Relaxed structures from a DFT study of these cases:
- the reaction OH* + BuSH → SBu* + H2O (BuSH = butanethiol) on amorphous HfO2 with 6.7 OH per nm²
- the reaction BuSH → SBu* + H* (by S-H scission; BuSH = butanethiol) on amorphous HfO2 with 6.7 OH per nm²
- butanethiol adsorbed on amorphous HfO2 with 6.7 OH per nm²

They can include metastable forms and reference structures, such as a clean host or a free molecule. Learned potentials proposed many of the starting structures, and made any amorphous part.

A slab (C4H22Hf28O62S), relaxed in r2SCAN+rVV10 with the first 49 atoms held:
117
Lattice="11.0452 0 0 -0.3012 10.8186 0 0 0 35" pbc="T T F"
H 3.936 6.808 6
O 4.146 7.474 6.655
H 0.503 1.544 7.021
H 2.618 3.776 7.005
O 1.034 0.885 7.479
O 1.971 3.436 7.627
H 6.892 8.544 7.691
O 1.544 9.102 7.87
O 9.528 8.735 8.066
Hf 3.057 7.979 8.209
H 4.377 10.627 8.22
O 2.018 6.307 8.3
O 4.565 9.685 8.312
O 6.901 8.256 8.61
Hf -0.088 9.996 8.558
O 10.165 4.413 8.75
Hf 2.333 1.742 8.914
O 4.261 1.958 8.916
Hf 1.026 4.792 8.981
H 6.879 6.044 8.958
O 9.872 0.572 9.287
O 6.962 5.309 9.578
O 7.57 2.533 9.751
Hf 8.725 8.243 9.782
O 1.72 0.124 9.932
Hf 5.617 9.168 10.042
O 1.548 3.061 10.13
Hf 8.717 4.309 10.109
O 3.958 7.954 10.117
Hf 5.618 2.347 10.356
O 9.403 6.454 10.39
O 10.53 9.066 10.431
O 5.564 0.263 10.567
Hf 8.797 1.012 10.78
O 7.66 9.826 10.836
O 0.983 5.385 10.872
O 5.046 4.194 10.951
O 6.887 7.56 10.973
O 9.74 2.813 11.216
Hf 6.206 5.764 11.69
O 1.466 8.172 11.661
Hf 0.732 10.249 11.7
Hf -0.152 6.857 11.828
Hf 0.517 3.438 11.92
O 7.726 4.499 11.956
O 4.279 2.08 12.061
O 6.846 1.814 12.203
Hf 3.387 7.977 12.179
O 5.192 9.052 12.168
O 9.968 0.151 12.258
O 0.978 1.472 12.337
O 4.167 6.115 12.321
Hf 5.178 0.307 12.636
O 10.314 5.044 12.613
O 2.806 10.176 12.572
Hf 4.009 4.004 12.741
O 9.424 8.098 12.789
Hf 7.382 8.669 12.765
O 2.082 3.801 13.149
O 6.782 6.869 13.495
O 6.682 10.444 13.508
Hf 7.494 3.145 13.616
O 5.758 4.257 13.593
O 0.47 9.907 13.738
O 0.42 6.883 13.919
Hf 10.783 1.056 13.982
O 8.857 1.715 14.227
O 10.956 3.15 14.246
O 3.033 8.105 14.253
O 4.429 0.229 14.535
Hf 10.196 5.165 14.6
H 5.779 4.997 14.742
Hf 10.158 8.608 14.74
O 8.286 4.674 14.764
O 7.984 8.794 14.837
Hf 2.274 10.108 14.753
O 3.159 5.156 14.891
Hf 7.923 0.14 15.144
O 1.57 1.225 15.075
O 6.574 1.89 15.093
Hf 1.809 3.305 15.144
O 3.889 2.865 15.305
Hf 1.916 6.828 15.369
O 9.649 10.538 15.402
Hf 7.405 6.778 15.533
O 9.476 6.865 15.592
O 5.784 5.451 15.698
O 0.755 5.067 15.832
O 1.03 8.611 15.882
Hf 4.989 1.322 16.126
Hf 4.194 4.601 16.52
O 6.244 8.065 16.68
O 3.139 10.697 16.716
O 6.228 10.702 16.68
H 6.118 9.706 16.82
O 3.188 6.4 17.146
O 2.396 3.611 17.221
O 5.252 2.997 17.5
H 3.672 7.133 17.543
H 6.183 7.626 17.539
H 2.547 10.703 17.473
H 8.493 8.518 17.616
H 1.739 4.163 17.66
H 6.127 3.28 17.818
S 7.558 5.543 17.875
H 10.219 8.395 17.945
H 9.897 5.927 18.249
H 9.451 10.73 18.271
C 9.243 8.574 18.412
C 9.007 6.056 18.873
C 9.21 9.97 19.018
C 8.971 7.475 19.433
H 8.223 10.198 19.427
H 9.074 5.339 19.693
H 9.935 10.064 19.832
H 8.003 7.648 19.916
H 9.729 7.547 20.224

A slab (C4H22Hf28O62S), relaxed in r2SCAN+rVV10 with the first 49 atoms held:
117
Lattice="11.0452 0 0 -0.3012 10.8186 0 0 0 35" pbc="T T F"
H 3.936 6.808 6
O 4.147 7.473 6.655
H 0.503 1.544 7.021
H 2.618 3.776 7.005
O 1.034 0.885 7.479
O 1.971 3.436 7.627
H 6.892 8.544 7.691
O 1.544 9.102 7.869
O 9.528 8.735 8.066
Hf 3.057 7.979 8.209
H 4.377 10.627 8.22
O 2.018 6.307 8.3
O 4.565 9.685 8.311
O 6.901 8.257 8.61
Hf -0.088 9.996 8.559
O 10.165 4.413 8.75
Hf 2.333 1.742 8.914
O 4.261 1.958 8.916
Hf 1.026 4.792 8.981
H 6.879 6.044 8.958
O 9.872 0.572 9.287
O 6.962 5.309 9.578
O 7.571 2.533 9.751
Hf 8.725 8.243 9.782
O 1.72 0.124 9.932
Hf 5.617 9.168 10.042
O 1.548 3.061 10.13
Hf 8.717 4.309 10.109
O 3.958 7.954 10.117
Hf 5.618 2.347 10.356
O 9.403 6.454 10.389
O 10.53 9.066 10.431
O 5.564 0.263 10.567
Hf 8.797 1.012 10.78
O 7.66 9.826 10.836
O 0.983 5.385 10.872
O 5.046 4.194 10.951
O 6.887 7.56 10.973
O 9.74 2.813 11.216
Hf 6.206 5.764 11.69
O 1.466 8.172 11.661
Hf 0.733 10.249 11.7
Hf -0.152 6.857 11.828
Hf 0.517 3.438 11.92
O 7.726 4.499 11.956
O 4.279 2.079 12.061
O 6.846 1.814 12.203
Hf 3.387 7.977 12.179
O 5.192 9.052 12.168
O 9.953 0.168 12.263
O 0.982 1.479 12.337
O 4.176 6.115 12.33
O 2.794 10.181 12.546
Hf 5.153 0.299 12.638
O 10.29 5.038 12.591
Hf 7.385 8.693 12.746
Hf 4.03 3.997 12.784
O 9.41 8.094 12.797
O 2.084 3.895 13.151
O 6.758 6.876 13.469
O 6.701 10.456 13.483
Hf 7.463 3.132 13.604
O 5.779 4.285 13.617
O 0.45 9.903 13.724
O 0.399 6.861 13.913
Hf 10.784 1.07 13.983
O -0.069 3.158 14.218
O 3.016 8.109 14.242
O 8.857 1.748 14.279
O 4.451 0.094 14.536
Hf 10.244 5.147 14.575
Hf 10.168 8.6 14.745
O 8.278 4.728 14.817
Hf 2.249 10.081 14.763
H 5.709 5.03 14.903
O 7.926 8.741 14.852
O 6.534 1.863 15.035
O 3.199 5.202 15.017
Hf 7.902 0.146 15.138
O 1.558 1.22 15.069
Hf 1.871 3.324 15.148
O 3.891 2.834 15.197
Hf 7.476 6.66 15.365
Hf 1.94 6.791 15.372
O 9.618 10.523 15.362
O 9.494 6.836 15.621
O 0.751 5.04 15.822
O 5.814 5.465 15.823
O 0.985 8.621 15.856
Hf 4.91 1.337 16.065
O 3.096 10.706 16.704
O 6.271 10.803 16.74
Hf 4.189 4.681 16.839
O 2.37 3.563 17.227
O 2.959 6.478 17.175
H 6.233 9.932 17.185
H 9.219 9.418 17.385
H 2.481 10.798 17.437
O 5.046 2.798 17.55
H 1.687 4.107 17.637
S 6.904 7.625 17.698
H 0.243 10.787 17.753
H 3.088 6.945 18.003
H 9.19 6.999 18.162
H 5.492 2.981 18.382
C 9.173 9.13 18.439
H 0.145 8.409 18.504
O 4.933 5.251 18.565
C 8.524 7.764 18.563
H 5.508 6.029 18.651
C 0.194 10.535 18.817
H 8.543 9.883 18.927
C 10.587 9.171 19.01
H 1.205 10.553 19.234
H 10.972 0.504 19.318
H 8.332 7.521 19.61
H 10.566 8.909 20.074

A slab (C4H24Hf28O63S), relaxed in r2SCAN+rVV10 with the first 49 atoms held:
120
Lattice="11.0452 0 0 -0.3012 10.8186 0 0 0 35" pbc="T T F"
H 3.936 6.808 6
O 4.146 7.474 6.655
H 0.503 1.544 7.021
H 2.618 3.776 7.006
O 1.034 0.885 7.479
O 1.971 3.436 7.627
H 6.892 8.544 7.691
O 1.544 9.102 7.87
O 9.528 8.735 8.066
Hf 3.057 7.979 8.209
H 4.377 10.627 8.22
O 2.018 6.307 8.3
O 4.565 9.685 8.312
O 6.901 8.256 8.61
Hf -0.088 9.996 8.558
O 10.165 4.413 8.75
Hf 2.333 1.742 8.914
O 4.261 1.958 8.916
Hf 1.026 4.792 8.981
H 6.879 6.044 8.958
O 9.872 0.572 9.287
O 6.962 5.309 9.578
O 7.57 2.533 9.751
Hf 8.725 8.243 9.782
O 1.72 0.124 9.932
Hf 5.617 9.168 10.042
O 1.548 3.061 10.13
Hf 8.717 4.309 10.109
O 3.958 7.954 10.117
Hf 5.618 2.347 10.356
O 9.403 6.454 10.39
O 10.53 9.066 10.431
O 5.564 0.263 10.567
Hf 8.797 1.012 10.78
O 7.66 9.826 10.836
O 0.983 5.385 10.872
O 5.046 4.194 10.951
O 6.887 7.56 10.973
O 9.74 2.813 11.216
Hf 6.206 5.764 11.69
O 1.466 8.172 11.661
Hf 0.732 10.249 11.7
Hf -0.152 6.857 11.828
Hf 0.517 3.438 11.92
O 7.726 4.499 11.956
O 4.279 2.08 12.061
O 6.846 1.814 12.203
Hf 3.387 7.977 12.179
O 5.192 9.052 12.168
O 9.975 0.158 12.243
O 0.988 1.482 12.344
O 4.176 6.112 12.329
O 2.794 10.162 12.541
Hf 5.174 0.303 12.638
O 10.296 5.036 12.596
Hf 4.024 4.003 12.763
O 9.403 8.091 12.794
Hf 7.378 8.712 12.761
O 2.086 3.873 13.166
O 6.741 6.886 13.474
O 6.683 10.462 13.532
Hf 7.477 3.119 13.601
O 5.77 4.242 13.608
O 0.448 9.899 13.726
O 0.392 6.868 13.92
Hf 10.786 1.06 13.978
O 8.853 1.71 14.203
O -0.078 3.151 14.24
O 3.017 8.108 14.245
O 4.38 0.215 14.498
Hf 10.23 5.149 14.581
Hf 10.154 8.587 14.748
Hf 2.245 10.082 14.746
O 8.293 4.659 14.844
H 5.802 4.858 14.925
O 7.951 8.763 14.853
O 3.203 5.197 15.019
O 1.559 1.223 15.086
O 6.551 1.875 15.1
Hf 7.933 0.157 15.206
Hf 1.865 3.325 15.167
O 3.887 2.856 15.332
Hf 7.416 6.697 15.384
Hf 1.933 6.8 15.379
O 9.647 10.518 15.388
O 9.456 6.826 15.62
O 0.744 5.046 15.827
O 5.889 5.297 15.846
O 0.983 8.611 15.869
Hf 4.924 1.299 16.091
H 8.472 3.109 16.637
O 6.133 10.598 16.634
O 3.142 10.607 16.681
Hf 4.194 4.658 16.802
H 6.029 9.655 16.869
H 10.836 2.16 16.962
O 6.612 7.643 16.952
O 2.966 6.456 17.169
O 2.35 3.591 17.261
S 8.489 2.024 17.442
H 6.039 7.125 17.538
H 2.633 10.488 17.487
O 5.078 2.795 17.609
H 1.689 4.18 17.644
H 10.179 10.729 17.788
C 10.258 2.029 17.88
H 3.179 6.906 17.99
H 1.658 1.108 18.179
H 5.746 2.832 18.298
C 10.63 0.705 18.525
H 10.452 2.874 18.544
O 4.913 5.531 18.487
H 1.106 9.432 18.526
C 1.038 0.702 18.985
H 5.578 5.155 19.064
H 9.966 0.496 19.371
C 1.201 10.12 19.373
H 2.239 10.116 19.716
H 1.163 1.388 19.829
H 0.591 9.716 20.185
